Relaxed crystal structures

Mn3CrS4 (Pmn21), relaxed in r2SCAN:
{"group": "Pmn2_1", "cell": {"a": 7.603, "b": 6.839, "c": 6.506}, "sites": [["Cr", "2a", 0, 0.8233, 0], ["Mn", "2a", 0, 0.1764, 0.4996], ["Mn", "4b", 0.2501, 0.3271, -0.0021], ["S", "2a", 0, 0.849, 0.3715], ["S", "2a", 0, 0.1555, 0.8672], ["S", "4b", 0.2537, 0.3436, 0.3681]]}

Al2Cr2S5 (P1), relaxed in r2SCAN:
{"group": "P1", "cell": {"a": 3.621, "b": 3.62, "c": 15.438, "alpha": 91.72, "beta": 85.7, "gamma": 117.96}, "sites": [["Cr", "1a", 0.888, 0.921, 0.0995], ["Cr", "1a", 0.1462, 0.1198, 0.9055], ["Al", "1a", 0.071, 0.5324, 0.3255], ["Al", "1a", 0.6041, 0.8687, 0.6795], ["S", "1a", 0.7097, 0.3282, 0.0025], ["S", "1a", 0.1694, 0.5671, 0.1849], ["S", "1a", 0.5262, 0.8125, 0.8201], ["S", "1a", 0.3865, 0.1926, 0.3881], ["S", "1a", 0.9631, 0.534, 0.6169]]}

Al2Cr2S5 (R-3m), relaxed in r2SCAN:
{"group": "R-3m", "cell": {"a": 3.643, "c": 46.012}, "sites": [["Al", "6c", 0, 0, 0.2261], ["Cr", "6c", 0, 0, 0.3648], ["S", "3a", 0, 0, 0], ["S", "6c", 0, 0, 0.1284], ["S", "6c", 0, 0, 0.2732]]}

Al2Cr4S7 (P1), relaxed in r2SCAN:
{"group": "P1", "cell": {"a": 3.613, "b": 3.592, "c": 21.357, "alpha": 88.43, "beta": 92.8, "gamma": 117.77}, "sites": [["Cr", "1a", 0.943, 0.921, 0.069], ["Cr", "1a", 0.0581, 0.0661, 0.9304], ["Cr", "1a", 0.8322, 0.719, 0.2082], ["Cr", "1a", 0.2236, 0.2269, 0.7909], ["Al", "1a", 0.4841, 0.9627, 0.3714], ["Al", "1a", 0.9049, 0.6055, 0.6279], ["S", "1a", 0.6916, 0.3198, -0.0015], ["S", "1a", 0.2236, 0.5336, 0.1364], ["S", "1a", 0.423, 0.8063, 0.8639], ["S", "1a", 0.49, 0.0196, 0.2698], ["S", "1a", 0.8907, 0.5786, 0.7294], ["S", "1a", 0.1573, 0.2974, 0.4168], ["S", "1a", 0.5545, 0.9446, 0.5823]]}

CrS (Cmcm), relaxed in r2SCAN:
{"group": "Cmcm", "cell": {"a": 3.397, "b": 6.397, "c": 5.92}, "sites": [["Cr", "4a", 0, 0, 0], ["S", "4c", 0, 0.341, 0.25]]}

Al2Cr2S5 (P-3m1), relaxed in r2SCAN:
{"group": "P-3m1", "cell": {"a": 3.634, "c": 15.372}, "sites": [["S", "1a", 0, 0, 0], ["Cr", "2d", "1/3", "2/3", 0.9058], ["S", "2d", "1/3", "2/3", 0.1804], ["Al", "2d", "1/3", "2/3", 0.3217], ["S", "2d", "1/3", "2/3", 0.6147]]}
